Relaxed structures: I4/mmm NbPd3(101) on P-3m1 CaMg2As2(0001)

4 cells of NbPd3(101) on 4 of CaMg2As2(0001), with [010] along [1-100]; the film is strained by −2.5% and −3.6% in the plane and +3.6% along its normal. The learned potential PET-MAD placed the film on the substrate, for up to three pairs of terminations. DFT then relaxed up to 6 Å on each side of the interface, with the rest of the substrate held and the rest of the film rigid, and the same atoms of each slab alone.

The interface (24 As, 12 Ca, 24 Mg, 16 Nb and 48 Pd atoms), relaxed in r2SCAN+rVV10:
124
Lattice="0 7.5092 0 -8.6709 0 0 0 0 48" pbc="T T F"
Mg -6.506 1.256 6.933
Mg -2.171 1.256 6.933
Mg -4.338 5.011 6.933
Mg -0.003 5.011 6.933
As -4.337 2.506 7.552
As -0.002 2.506 7.552
As -6.505 6.261 7.552
As -2.17 6.261 7.552
Ca -8.667 0.004 9.386
Ca -4.332 0.004 9.386
Ca -6.5 3.759 9.386
Ca -2.164 3.759 9.386
As -6.503 1.251 11.134
As -2.167 1.251 11.134
As -4.335 5.006 11.134
As 0 5.006 11.134
Mg -4.335 2.503 11.952
Mg 0 2.503 11.952
Mg -6.503 6.258 11.952
Mg -2.168 6.258 11.952
Mg -6.503 1.252 13.854
Mg -2.168 1.252 13.854
Mg -4.335 5.006 13.854
Mg 0 5.006 13.854
As -4.335 2.503 14.673
As 0 2.503 14.673
As -6.503 6.258 14.673
As -2.168 6.258 14.673
Ca -4.335 0 16.453
Ca 0 0 16.453
Ca -6.503 3.755 16.453
Ca -2.168 3.755 16.453
As -6.503 1.252 18.233
As -2.168 1.252 18.233
As -4.335 5.006 18.233
As 0 5.006 18.233
Mg -4.335 2.503 19.051
Mg 0 2.503 19.051
Mg -6.503 6.258 19.051
Mg -2.168 6.258 19.051
Mg -6.503 1.252 20.953
Mg -2.168 1.252 20.953
Mg -4.335 5.006 20.953
Mg 0 5.006 20.953
As -4.333 2.524 21.785
As -0.003 2.506 21.781
As -2.165 6.239 21.768
As -6.516 6.255 21.767
Ca -4.385 7.476 23.408
Ca -2.1 3.789 23.596
Ca -6.541 3.864 23.572
Ca -8.659 7.428 23.578
As -2.327 1.095 25.027
As -6.591 1.404 25.059
As -8.48 4.822 25.657
As -4.277 5.154 25.708
Mg -4.407 2.622 25.894
Mg -0.311 2.226 26.163
Mg -1.863 6.143 26.27
Mg -5.141 0.034 26.633
Pd -2.469 0.689 27.528
Pd -2.507 3.777 27.468
Pd -6.886 5.767 27.482
Pd -6.718 2.085 27.586
Nb -8.516 4.006 28.493
Nb -4.133 5.681 28.469
Nb -8.468 0.253 28.551
Nb -4.212 2.139 28.813
Pd -1.532 5.892 29.196
Pd -5.832 0.108 29.311
Pd -5.896 4.018 29.395
Pd -1.494 2.181 29.459
Pd -3.253 0.175 30.247
Pd -7.548 2.075 30.263
Pd -7.638 5.863 30.275
Pd -3.251 4.07 30.36
Pd -0.683 0.227 31.207
Pd -0.678 4.027 31.236
Pd -5.021 2.09 31.294
Pd -5.05 5.864 31.256
Nb -6.765 0.229 32.148
Nb -2.401 2.097 32.134
Nb -6.762 3.984 32.157
Nb -2.418 5.895 32.168
Pd -4.156 0.23 33.027
Pd -8.494 2.112 33.005
Pd -4.146 3.989 33.034
Pd -8.485 5.874 33.019
Pd -1.569 0.236 33.941
Pd -5.904 2.113 33.941
Pd -1.569 3.99 33.941
Pd -5.904 5.868 33.941
Pd -7.665 0.236 34.858
Pd -3.329 2.113 34.858
Pd -7.665 3.99 34.858
Pd -3.329 5.868 34.858
Nb -5.072 0.238 35.754
Nb -0.737 2.115 35.754
Nb -5.072 3.993 35.754
Nb -0.737 5.87 35.754
Pd -2.474 0.237 36.638
Pd -6.81 2.114 36.638
Pd -2.474 3.992 36.638
Pd -6.81 5.869 36.638
Pd -8.556 0.236 37.537
Pd -4.221 2.114 37.537
Pd -8.556 3.991 37.537
Pd -4.221 5.868 37.537
Pd -5.964 0.238 38.422
Pd -1.628 2.115 38.422
Pd -5.964 3.992 38.422
Pd -1.628 5.87 38.422
Nb -3.366 0.24 39.41
Nb -7.702 2.117 39.41
Nb -3.366 3.995 39.41
Nb -7.702 5.872 39.41
Pd -0.755 0.237 40.201
Pd -5.091 2.114 40.201
Pd -0.755 3.992 40.201
Pd -5.091 5.869 40.201
Pd -6.887 0.236 41.124
Pd -2.551 2.113 41.124
Pd -6.887 3.991 41.124
Pd -2.551 5.868 41.124

The strained slab of I4/mmm NbPd3(101) alone (16 Nb and 48 Pd atoms), relaxed in r2SCAN+rVV10:
64
Lattice="0 7.5092 0 -8.6709 0 0 0 0 26.88" pbc="T T F"
Pd -2.513 0.243 6.697
Pd -6.849 2.119 6.697
Pd -2.513 3.996 6.697
Pd -6.849 5.875 6.697
Nb -8.524 0.243 7.662
Nb -4.188 2.12 7.662
Nb -8.524 3.997 7.662
Nb -4.188 5.874 7.662
Pd -5.87 0.242 8.389
Pd -1.534 2.12 8.389
Pd -5.87 3.997 8.388
Pd -1.534 5.874 8.388
Pd -3.307 0.242 9.372
Pd -7.643 2.12 9.372
Pd -3.307 3.997 9.372
Pd -7.643 5.874 9.372
Pd -0.735 0.242 10.291
Pd -5.071 2.12 10.29
Pd -0.735 3.997 10.291
Pd -5.071 5.874 10.29
Nb -6.794 0.242 11.205
Nb -2.459 2.12 11.205
Nb -6.794 3.997 11.206
Nb -2.459 5.874 11.206
Pd -4.2 0.242 12.078
Pd -8.536 2.12 12.078
Pd -4.2 3.997 12.078
Pd -8.536 5.874 12.078
Pd -1.617 0.242 12.995
Pd -5.952 2.119 12.995
Pd -1.617 3.997 12.995
Pd -5.952 5.874 12.995
Pd -7.713 0.242 13.912
Pd -3.377 2.119 13.912
Pd -7.713 3.997 13.912
Pd -3.377 5.874 13.912
Nb -5.12 0.244 14.808
Nb -0.785 2.122 14.808
Nb -5.12 3.999 14.808
Nb -0.785 5.876 14.808
Pd -2.522 0.243 15.692
Pd -6.858 2.121 15.692
Pd -2.522 3.998 15.692
Pd -6.858 5.875 15.692
Pd -8.604 0.243 16.591
Pd -4.269 2.12 16.591
Pd -8.604 3.997 16.591
Pd -4.269 5.875 16.591
Pd -6.011 0.244 17.477
Pd -1.676 2.121 17.477
Pd -6.011 3.999 17.477
Pd -1.676 5.876 17.477
Nb -3.414 0.246 18.465
Nb -7.75 2.124 18.465
Nb -3.414 4.001 18.465
Nb -7.75 5.878 18.465
Pd -0.803 0.243 19.256
Pd -5.139 2.121 19.256
Pd -0.803 3.998 19.256
Pd -5.139 5.875 19.256
Pd -6.935 0.242 20.179
Pd -2.599 2.12 20.179
Pd -6.935 3.997 20.179
Pd -2.599 5.874 20.179

The interface (24 As, 12 Ca, 24 Mg, 16 Nb and 48 Pd atoms), relaxed in r2SCAN+rVV10:
124
Lattice="0 7.5092 0 -8.6709 0 0 0 0 48" pbc="T T F"
Mg -6.506 1.256 6.866
Mg -2.171 1.256 6.866
Mg -4.338 5.011 6.866
Mg -0.003 5.011 6.866
As -4.337 2.506 7.485
As -0.002 2.506 7.485
As -6.505 6.261 7.485
As -2.17 6.261 7.485
Ca -8.667 0.004 9.319
Ca -4.332 0.004 9.319
Ca -6.5 3.759 9.319
Ca -2.164 3.759 9.319
As -6.503 1.251 11.067
As -2.167 1.251 11.067
As -4.335 5.006 11.067
As 0 5.006 11.067
Mg -4.335 2.503 11.885
Mg 0 2.503 11.885
Mg -6.503 6.258 11.885
Mg -2.168 6.258 11.885
Mg -6.503 1.252 13.787
Mg -2.168 1.252 13.787
Mg -4.335 5.006 13.787
Mg 0 5.006 13.787
As -4.335 2.503 14.606
As 0 2.503 14.606
As -6.503 6.258 14.606
As -2.168 6.258 14.606
Ca -4.335 0 16.386
Ca 0 0 16.386
Ca -6.503 3.755 16.386
Ca -2.168 3.755 16.386
As -6.503 1.252 18.166
As -2.168 1.252 18.166
As -4.335 5.006 18.166
As 0 5.006 18.166
Mg -4.335 2.503 18.984
Mg 0 2.503 18.984
Mg -6.503 6.258 18.984
Mg -2.168 6.258 18.984
Mg -6.503 1.252 20.886
Mg -2.168 1.252 20.886
Mg -4.335 5.006 20.886
Mg 0 5.006 20.886
As -8.642 2.497 21.692
As -4.355 2.497 21.739
As -6.503 6.252 21.737
As -2.187 6.274 21.688
Ca -2.124 3.756 23.221
Ca -0.015 7.457 23.398
Ca -4.48 0.038 23.656
Ca -6.5 3.727 23.685
As -1.744 1.37 25.216
As -0.427 5.027 25.301
As -4.749 5.146 25.502
As -6.007 1.387 25.863
Mg -2.505 6.513 26.013
Mg -2.718 3.574 26.178
Mg -8.161 2.861 26.597
Mg -7.97 7.075 26.709
Nb -5.29 3.458 27.667
Nb -5.183 6.734 27.664
Nb -1.736 1.296 27.847
Nb -0.841 5.026 28.052
Pd -6.919 1.306 28.353
Pd -7.065 5.093 28.633
Pd -2.801 6.71 28.637
Pd -2.843 3.371 28.703
Pd -4.45 1.294 29.4
Pd -0.154 2.931 29.382
Pd -0.168 7.183 29.397
Pd -4.569 5.08 29.731
Pd -6.287 3.129 30.434
Pd -6.296 7.016 30.448
Pd -1.995 1.314 30.555
Pd -1.899 5.066 30.558
Nb -8.002 5.068 31.321
Nb -7.994 1.316 31.413
Nb -3.701 3.172 31.428
Nb -3.699 6.97 31.413
Pd -5.412 1.317 32.276
Pd -1.077 3.19 32.281
Pd -5.445 5.071 32.293
Pd -1.075 6.948 32.278
Pd -2.836 1.314 33.223
Pd -7.176 3.199 33.172
Pd -2.846 5.072 33.193
Pd -7.176 6.942 33.172
Pd -0.248 1.316 34.109
Pd -4.584 3.193 34.109
Pd -0.248 5.07 34.109
Pd -4.584 6.948 34.109
Nb -6.327 1.318 35.005
Nb -1.992 3.195 35.005
Nb -6.327 5.072 35.005
Nb -1.992 6.95 35.005
Pd -3.736 1.315 35.902
Pd -8.072 3.193 35.902
Pd -3.736 5.07 35.902
Pd -8.072 6.947 35.902
Pd -1.151 1.317 36.794
Pd -5.486 3.194 36.794
Pd -1.151 5.071 36.794
Pd -5.486 6.949 36.794
Pd -7.231 1.317 37.674
Pd -2.895 3.194 37.674
Pd -7.231 5.071 37.674
Pd -2.895 6.948 37.674
Nb -4.631 1.318 38.7
Nb -0.295 3.195 38.7
Nb -4.631 5.072 38.7
Nb -0.295 6.95 38.7
Pd -2.048 1.317 39.446
Pd -6.383 3.194 39.446
Pd -2.048 5.071 39.446
Pd -6.383 6.949 39.446
Pd -8.116 1.319 40.404
Pd -3.781 3.196 40.404
Pd -8.116 5.074 40.404
Pd -3.781 6.951 40.404
Pd -5.525 1.317 41.181
Pd -1.189 3.195 41.181
Pd -5.525 5.072 41.181
Pd -1.189 6.949 41.181

The strained slab of I4/mmm NbPd3(101) alone (16 Nb and 48 Pd atoms), relaxed in r2SCAN+rVV10:
64
Lattice="0 7.5092 0 -8.6709 0 0 0 0 26.88" pbc="T T F"
Nb -1.151 1.315 6.822
Nb -5.486 3.192 6.822
Nb -1.15 5.069 6.822
Nb -5.486 6.947 6.822
Pd -7.147 1.315 7.383
Pd -2.812 3.192 7.383
Pd -7.147 5.069 7.383
Pd -2.812 6.947 7.383
Pd -4.549 1.315 8.402
Pd -0.214 3.192 8.402
Pd -4.549 5.069 8.402
Pd -0.214 6.947 8.402
Pd -2.003 1.315 9.322
Pd -6.338 3.192 9.322
Pd -2.003 5.069 9.322
Pd -6.338 6.947 9.322
Nb -8.077 1.315 10.261
Nb -3.741 3.192 10.261
Nb -8.077 5.069 10.261
Nb -3.741 6.947 10.261
Pd -5.487 1.315 11.123
Pd -1.151 3.192 11.123
Pd -5.487 5.069 11.124
Pd -1.151 6.947 11.123
Pd -2.903 1.315 12.027
Pd -7.239 3.192 12.027
Pd -2.903 5.069 12.027
Pd -7.239 6.947 12.027
Pd -0.311 1.314 12.955
Pd -4.646 3.192 12.955
Pd -0.311 5.069 12.955
Pd -4.646 6.946 12.955
Nb -6.39 1.317 13.851
Nb -2.054 3.194 13.851
Nb -6.39 5.071 13.851
Nb -2.054 6.948 13.851
Pd -3.799 1.314 14.748
Pd -8.134 3.191 14.748
Pd -3.799 5.069 14.748
Pd -8.134 6.946 14.748
Pd -1.213 1.315 15.64
Pd -5.549 3.193 15.64
Pd -1.213 5.07 15.64
Pd -5.549 6.947 15.64
Pd -7.293 1.315 16.52
Pd -2.957 3.192 16.52
Pd -7.293 5.07 16.52
Pd -2.957 6.947 16.52
Nb -4.693 1.316 17.547
Nb -0.358 3.194 17.547
Nb -4.693 5.071 17.547
Nb -0.358 6.948 17.547
Pd -2.111 1.315 18.293
Pd -6.446 3.193 18.293
Pd -2.111 5.07 18.293
Pd -6.446 6.947 18.293
Pd -8.179 1.318 19.251
Pd -3.843 3.195 19.251
Pd -8.179 5.072 19.251
Pd -3.843 6.95 19.251
Pd -5.587 1.316 20.027
Pd -1.252 3.193 20.027
Pd -5.587 5.071 20.027
Pd -1.252 6.948 20.027

The interface (24 As, 12 Ca, 24 Mg, 16 Nb and 48 Pd atoms), relaxed in r2SCAN+rVV10:
124
Lattice="0 7.5092 0 -8.6709 0 0 0 0 48" pbc="T T F"
Mg -6.506 1.256 6.884
Mg -2.171 1.256 6.884
Mg -4.338 5.011 6.884
Mg -0.003 5.011 6.884
As -4.337 2.506 7.503
As -0.002 2.506 7.503
As -6.505 6.261 7.503
As -2.17 6.261 7.503
Ca -8.667 0.004 9.337
Ca -4.332 0.004 9.337
Ca -6.5 3.759 9.337
Ca -2.164 3.759 9.337
As -6.503 1.251 11.085
As -2.167 1.251 11.085
As -4.335 5.006 11.085
As 0 5.006 11.085
Mg -4.335 2.503 11.903
Mg 0 2.503 11.903
Mg -6.503 6.258 11.903
Mg -2.168 6.258 11.903
Mg -6.503 1.252 13.805
Mg -2.168 1.252 13.805
Mg -4.335 5.006 13.805
Mg 0 5.006 13.805
As -4.335 2.503 14.624
As 0 2.503 14.624
As -6.503 6.258 14.624
As -2.168 6.258 14.624
Ca -4.335 0 16.404
Ca 0 0 16.404
Ca -6.503 3.755 16.404
Ca -2.168 3.755 16.404
As -6.503 1.252 18.184
As -2.168 1.252 18.184
As -4.335 5.006 18.184
As 0 5.006 18.184
Mg -4.335 2.503 19.002
Mg 0 2.503 19.002
Mg -6.503 6.258 19.002
Mg -2.168 6.258 19.002
Mg -6.503 1.252 20.904
Mg -2.168 1.252 20.904
Mg -4.335 5.006 20.904
Mg 0 5.006 20.904
As -4.316 2.503 21.698
As -0.019 2.54 21.725
As -6.524 6.245 21.721
As -2.142 6.233 21.753
Ca -0.027 0.161 23.403
Ca -6.464 3.665 23.443
Ca -4.269 7.487 23.422
Ca -2.255 3.69 23.643
As -6.35 1.234 24.977
As -4.535 4.964 25.125
As -2.049 1.186 25.333
Mg -6.614 6.408 25.913
Mg -4.047 2.693 26.446
Mg -8.335 1.366 26.575
Mg -3.737 6.92 26.625
As -8.495 4.778 26.857
Pd -1.508 2.94 27.514
Pd -1.338 6.845 27.512
Pd -5.768 1.074 27.584
Pd -5.682 4.709 27.578
Pd -7.524 6.676 28.517
Pd -3.218 1.087 28.604
Pd -7.584 2.976 28.562
Pd -3.217 4.877 28.561
Nb -4.934 2.922 29.448
Nb -0.668 4.851 29.412
Nb -4.96 6.722 29.416
Nb -0.634 1.076 29.468
Pd -6.694 1.078 30.302
Pd -2.333 2.966 30.326
Pd -6.657 4.831 30.316
Pd -2.343 6.717 30.33
Pd -8.427 6.704 31.234
Pd -4.088 1.077 31.291
Pd -8.423 2.969 31.252
Pd -4.087 4.831 31.268
Pd -1.5 1.083 32.149
Pd -5.852 2.954 32.15
Pd -5.851 6.711 32.145
Pd -1.512 4.837 32.159
Nb -7.577 1.079 33.029
Nb -3.245 2.965 33.046
Nb -7.58 4.837 33.046
Nb -3.244 6.705 33.041
Pd -4.975 1.08 33.943
Pd -0.639 2.957 33.943
Pd -4.975 4.835 33.943
Pd -0.639 6.712 33.943
Pd -2.398 1.08 34.861
Pd -6.734 2.958 34.861
Pd -2.398 4.835 34.861
Pd -6.734 6.712 34.861
Pd -8.494 1.08 35.779
Pd -4.159 2.958 35.779
Pd -8.494 4.835 35.779
Pd -4.159 6.712 35.779
Nb -5.896 1.08 36.632
Nb -1.56 2.958 36.632
Nb -5.896 4.835 36.632
Nb -1.56 6.712 36.632
Pd -3.295 1.08 37.559
Pd -7.631 2.957 37.559
Pd -3.295 4.835 37.559
Pd -7.631 6.712 37.559
Pd -0.729 1.08 38.473
Pd -5.064 2.957 38.473
Pd -0.729 4.835 38.473
Pd -5.064 6.712 38.473
Pd -6.824 1.08 39.465
Pd -2.488 2.957 39.465
Pd -6.824 4.835 39.465
Pd -2.488 6.712 39.465
Nb -4.219 1.081 40.16
Nb -8.555 2.958 40.16
Nb -4.219 4.835 40.16
Nb -8.555 6.713 40.16
Pd -1.5 1.077 41.166
Pd -5.835 2.955 41.166
Pd -1.5 4.832 41.166
Pd -5.835 6.709 41.166

The strained slab of I4/mmm NbPd3(101) alone (16 Nb and 48 Pd atoms), relaxed in r2SCAN+rVV10:
64
Lattice="0 7.5092 0 -8.6709 0 0 0 0 26.88" pbc="T T F"
Pd -5.801 1.082 6.701
Pd -1.465 2.958 6.701
Pd -5.8 4.836 6.701
Pd -1.465 6.713 6.701
Pd -3.258 1.081 7.617
Pd -7.593 2.959 7.617
Pd -3.257 4.836 7.617
Pd -7.593 6.713 7.617
Nb -0.629 1.082 8.391
Nb -4.964 2.959 8.391
Nb -0.629 4.836 8.391
Nb -4.964 6.713 8.391
Pd -6.686 1.081 9.382
Pd -2.35 2.959 9.382
Pd -6.686 4.836 9.382
Pd -2.35 6.713 9.382
Pd -4.097 1.081 10.281
Pd -8.432 2.959 10.282
Pd -4.097 4.836 10.281
Pd -8.432 6.713 10.281
Pd -1.513 1.081 11.177
Pd -5.848 2.959 11.177
Pd -1.513 4.836 11.177
Pd -5.849 6.713 11.177
Nb -7.584 1.082 12.054
Nb -3.248 2.959 12.054
Nb -7.584 4.836 12.053
Nb -3.248 6.713 12.053
Pd -4.979 1.081 12.964
Pd -0.643 2.959 12.964
Pd -4.979 4.836 12.964
Pd -0.643 6.713 12.964
Pd -2.402 1.082 13.883
Pd -6.738 2.959 13.883
Pd -2.402 4.836 13.883
Pd -6.738 6.714 13.883
Pd -8.498 1.082 14.8
Pd -4.162 2.959 14.8
Pd -8.498 4.836 14.8
Pd -4.162 6.714 14.8
Nb -5.9 1.082 15.654
Nb -1.565 2.959 15.654
Nb -5.9 4.837 15.654
Nb -1.565 6.714 15.654
Pd -3.299 1.082 16.581
Pd -7.635 2.959 16.581
Pd -3.299 4.836 16.581
Pd -7.635 6.713 16.581
Pd -0.733 1.081 17.495
Pd -5.068 2.959 17.495
Pd -0.733 4.836 17.495
Pd -5.068 6.713 17.495
Pd -6.828 1.081 18.486
Pd -2.492 2.959 18.486
Pd -6.828 4.836 18.486
Pd -2.492 6.713 18.486
Nb -4.223 1.082 19.181
Nb -8.559 2.96 19.181
Nb -4.223 4.837 19.181
Nb -8.559 6.714 19.181
Pd -1.504 1.079 20.188
Pd -5.839 2.956 20.188
Pd -1.504 4.833 20.188
Pd -5.839 6.711 20.188
